Relaxed structures from a DFT study of CpH adsorbed on Si-terminated HfSi(210) (axes b < c < a)

They can include metastable forms and reference structures, such as a clean host or a free molecule. Learned potentials proposed many of the starting structures, and made any amorphous part.

A slab (C5H6Hf24Si24), relaxed in rev-vdW-DF2 with the first 20 atoms held:
59
Lattice="11.48 0 0 -4.7718 9.3161 0 0 0 22.5" pbc="T T F"
Si 0.788 1.233 6
Si 4.815 4.577 6
Si -1.598 5.891 6
Si 2.429 9.235 6
Hf 9.566 1.217 6.156
Hf 3.223 2.393 6.156
Hf 7.18 5.875 6.156
Hf 0.837 7.051 6.156
Hf 6.514 2.595 6.669
Hf 0.172 3.771 6.669
Hf 4.129 7.253 6.669
Hf -2.214 8.428 6.669
Si 4.923 0.411 6.825
Si 8.95 3.754 6.825
Si 2.537 5.069 6.825
Si 6.564 8.412 6.825
Si 2.329 3.303 8.543
Si 7.395 4.618 8.543
Si -0.057 7.961 8.543
Si 5.009 9.276 8.543
Hf 2.302 9.293 8.745
Hf 0.73 1.109 8.767
Hf 4.686 4.609 8.754
Hf -1.647 5.774 8.761
Hf 4.035 1.341 9.241
Hf 1.641 5.986 9.23
Hf 6.796 7.14 9.247
Hf 9.167 2.471 9.282
Si 4.069 7.186 9.334
Si -2.312 8.425 9.348
Si 6.454 2.532 9.414
Si 0.069 3.753 9.35
Hf 2.268 3.343 11.182
Hf 7.348 4.605 11.169
Si 2.537 7.935 11.187
Hf -0.145 8.016 11.17
Hf 4.951 9.188 11.217
Si -0.129 2.106 11.352
Si 4.972 3.332 11.38
Si -2.533 6.776 11.352
Hf 1.599 0.116 11.625
Hf -0.728 4.851 11.588
Hf 4.368 5.908 11.602
Hf 6.809 1.215 11.807
Si 3.995 1.206 12.045
Si 9.101 2.812 12.087
Si 1.664 5.866 12.071
Si 6.647 7.236 12.06
C 8.564 0.428 13.446
H 4.553 8.932 13.518
C 8.931 1.87 13.794
C 7.263 0.179 14.008
H 2.015 8.515 14.027
H 9.901 1.944 14.311
H 7.449 3.445 14.336
C 6.66 1.375 14.388
C 7.739 2.421 14.627
H 5.672 1.435 14.842
H 7.981 2.453 15.708

A slab (C5H6Hf24Si24), relaxed in rev-vdW-DF2 with the first 20 atoms held:
59
Lattice="11.48 0 0 -4.7718 9.3161 0 0 0 22.5" pbc="T T F"
Si 0.788 1.233 6
Si 4.815 4.577 6
Si -1.598 5.891 6
Si 2.429 9.235 6
Hf 9.566 1.217 6.156
Hf 3.223 2.393 6.156
Hf 7.18 5.875 6.156
Hf 0.837 7.051 6.156
Hf 6.514 2.595 6.669
Hf 0.172 3.771 6.669
Hf 4.129 7.253 6.669
Hf -2.214 8.428 6.669
Si 4.923 0.411 6.825
Si 8.95 3.754 6.825
Si 2.537 5.069 6.825
Si 6.564 8.412 6.825
Si 2.329 3.303 8.543
Si 7.395 4.618 8.543
Si -0.057 7.961 8.543
Si 5.009 9.276 8.543
Hf 4.69 4.619 8.734
Hf 0.738 1.116 8.762
Hf -1.647 5.767 8.765
Hf 2.304 9.264 8.761
Hf 4.027 1.337 9.229
Hf 1.654 5.997 9.229
Hf 6.793 7.136 9.225
Si 6.457 2.528 9.348
Hf 9.184 2.484 9.258
Si -2.31 8.418 9.343
Si 0.078 3.761 9.35
Si 4.081 7.174 9.428
Hf 2.24 3.345 11.18
Si 4.941 3.301 11.223
Hf 7.361 4.549 11.205
Hf -0.138 8.004 11.174
Hf 4.977 9.229 11.186
Si 2.578 7.983 11.349
Si -0.143 2.091 11.369
Si -2.52 6.751 11.365
Hf 1.615 0.112 11.613
Hf 6.749 1.241 11.609
Hf -0.797 4.75 11.626
Hf 4.411 5.884 11.908
Si 1.571 5.869 12.001
Si 6.683 7.294 11.96
Si 4.019 1.211 12.059
Si 9.031 2.559 12.077
H 6.088 3.766 14.136
H 3.437 3.918 14.13
C 5.524 4.698 14.132
C 4.123 4.763 14.155
C 3.74 6.151 14.335
H 7.044 6.31 14.392
H 2.72 6.512 14.444
C 4.896 6.924 14.433
H 4.909 7.992 14.644
C 6.05 5.99 14.722
H 6.095 5.854 15.831

A slab (C5H6Hf24Si24), relaxed in rev-vdW-DF2 with the first 20 atoms held:
59
Lattice="11.48 0 0 -4.7718 9.3161 0 0 0 22.5" pbc="T T F"
Si 0.788 1.233 6
Si 4.815 4.577 6
Si -1.598 5.891 6
Si 2.429 9.235 6
Hf 9.566 1.217 6.156
Hf 3.223 2.393 6.156
Hf 7.18 5.875 6.156
Hf 0.837 7.051 6.156
Hf 6.514 2.595 6.669
Hf 0.172 3.771 6.669
Hf 4.129 7.253 6.669
Hf -2.214 8.428 6.669
Si 4.923 0.411 6.825
Si 8.95 3.754 6.825
Si 2.537 5.069 6.825
Si 6.564 8.412 6.825
Si 2.329 3.303 8.543
Si 7.395 4.618 8.543
Si -0.057 7.961 8.543
Si 5.009 9.276 8.543
Hf 0.742 1.104 8.764
Hf 4.686 4.613 8.751
Hf -1.647 5.769 8.77
Hf 2.301 9.27 8.753
Hf 4.029 1.341 9.227
Hf 9.181 2.485 9.248
Hf 1.643 5.995 9.248
Hf 6.794 7.144 9.246
Si 6.455 2.527 9.35
Si 0.082 3.756 9.352
Si 4.065 7.183 9.352
Si -2.311 8.422 9.387
Hf 2.247 3.329 11.19
Hf 7.379 4.527 11.186
Hf -0.14 7.986 11.182
Hf 4.981 9.181 11.177
Si -0.146 2.066 11.317
Si 4.962 3.323 11.345
Si -2.535 6.737 11.36
Si 2.565 7.977 11.359
Hf 6.756 1.242 11.613
Hf -0.794 4.745 11.623
Hf 4.349 5.895 11.618
Hf 1.597 0.098 11.763
Si 4.025 1.194 12.011
Si 6.639 7.178 12.041
Si 9.053 2.542 12.068
Si 1.604 5.845 12.072
H -0.264 0.576 14.076
C 0.759 0.837 14.348
H -3.043 8.184 14.438
C -2.966 9.271 14.5
H 3.925 0.566 14.745
H 0.561 3.06 14.704
C 1.183 2.168 14.773
C 2.928 0.679 15.2
C 2.445 2.096 15.262
H 3.038 2.924 15.644
H 3.015 0.266 16.227

A slab (C5H6Hf24Si24), relaxed in rev-vdW-DF2 with the first 20 atoms held:
59
Lattice="11.48 0 0 -4.7718 9.3161 0 0 0 22.5" pbc="T T F"
Si 0.788 1.233 6
Si 4.815 4.577 6
Si -1.598 5.891 6
Si 2.429 9.235 6
Hf 9.566 1.217 6.156
Hf 3.223 2.393 6.156
Hf 7.18 5.875 6.156
Hf 0.837 7.051 6.156
Hf 6.514 2.595 6.669
Hf 0.172 3.771 6.669
Hf 4.129 7.253 6.669
Hf -2.214 8.428 6.669
Si 4.923 0.411 6.825
Si 8.95 3.754 6.825
Si 2.537 5.069 6.825
Si 6.564 8.412 6.825
Si 2.329 3.303 8.543
Si 7.395 4.618 8.543
Si -0.057 7.961 8.543
Si 5.009 9.276 8.543
Hf 4.688 4.633 8.744
Hf 0.737 1.113 8.761
Hf -1.653 5.767 8.763
Hf 2.299 9.274 8.751
Hf 4.022 1.324 9.231
Hf 9.177 2.481 9.243
Hf 1.642 5.996 9.237
Si 6.448 2.533 9.338
Si 0.071 3.762 9.343
Hf 6.783 7.131 9.262
Si -2.317 8.412 9.343
Si 4.066 7.194 9.403
Si 4.909 3.275 11.203
Hf 2.228 3.351 11.172
Hf 7.301 4.56 11.24
Hf -0.132 8.002 11.179
Hf 4.965 9.244 11.177
Si -2.52 6.761 11.327
Si -0.157 2.105 11.351
Si 2.573 7.987 11.362
Hf 1.625 0.159 11.587
Hf 6.738 1.245 11.606
Hf -0.793 4.764 11.613
Hf 4.405 5.868 11.744
Si 9.012 2.573 12.049
Si 1.598 5.861 12.047
Si 4.022 1.206 12.078
Si 6.697 7.378 12.12
C 5.775 4.742 13.716
H 7.99 5.142 13.701
H 5.65 3.67 13.874
C 4.713 5.632 14.139
C 6.688 6.896 14.07
C 7.049 5.421 14.216
H 3.675 5.341 14.312
C 5.217 6.925 14.271
H 4.639 7.811 14.532
H 7.281 7.618 14.643
H 7.199 5.155 15.285

A slab (C5H6Hf24Si24), relaxed in rev-vdW-DF2 with the first 20 atoms held:
59
Lattice="11.48 0 0 -4.7718 9.3161 0 0 0 22.5" pbc="T T F"
Si 0.788 1.233 6
Si 4.815 4.577 6
Si -1.598 5.891 6
Si 2.429 9.235 6
Hf 9.566 1.217 6.156
Hf 3.223 2.393 6.156
Hf 7.18 5.875 6.156
Hf 0.837 7.051 6.156
Hf 6.514 2.595 6.669
Hf 0.172 3.771 6.669
Hf 4.129 7.253 6.669
Hf -2.214 8.428 6.669
Si 4.923 0.411 6.825
Si 8.95 3.754 6.825
Si 2.537 5.069 6.825
Si 6.564 8.412 6.825
Si 2.329 3.303 8.543
Si 7.395 4.618 8.543
Si -0.057 7.961 8.543
Si 5.009 9.276 8.543
Hf 0.742 1.104 8.764
Hf 4.686 4.613 8.751
Hf -1.647 5.768 8.77
Hf 2.301 9.269 8.753
Hf 4.029 1.341 9.227
Hf 9.181 2.485 9.248
Hf 1.643 5.995 9.248
Hf 6.794 7.144 9.246
Si 6.455 2.527 9.35
Si 0.082 3.756 9.352
Si 4.065 7.183 9.352
Si -2.311 8.422 9.387
Hf 2.248 3.329 11.19
Hf 7.379 4.527 11.186
Hf -0.14 7.986 11.181
Hf 4.981 9.181 11.178
Si -0.145 2.066 11.319
Si 4.963 3.323 11.345
Si -2.534 6.737 11.36
Si 2.565 7.976 11.359
Hf 6.757 1.242 11.613
Hf -0.793 4.745 11.624
Hf 4.35 5.895 11.618
Hf 1.598 0.097 11.762
Si 4.026 1.194 12.01
Si 6.639 7.178 12.04
Si 9.054 2.541 12.069
Si 1.605 5.845 12.072
H -0.229 0.652 14.077
C 0.804 0.859 14.355
H -3.097 8.159 14.428
C -2.966 9.24 14.498
H 3.952 0.432 14.74
H 0.718 3.086 14.733
C 1.293 2.162 14.794
C 2.964 0.586 15.202
C 2.549 2.023 15.282
H 3.184 2.818 15.671
H 3.037 0.155 16.223
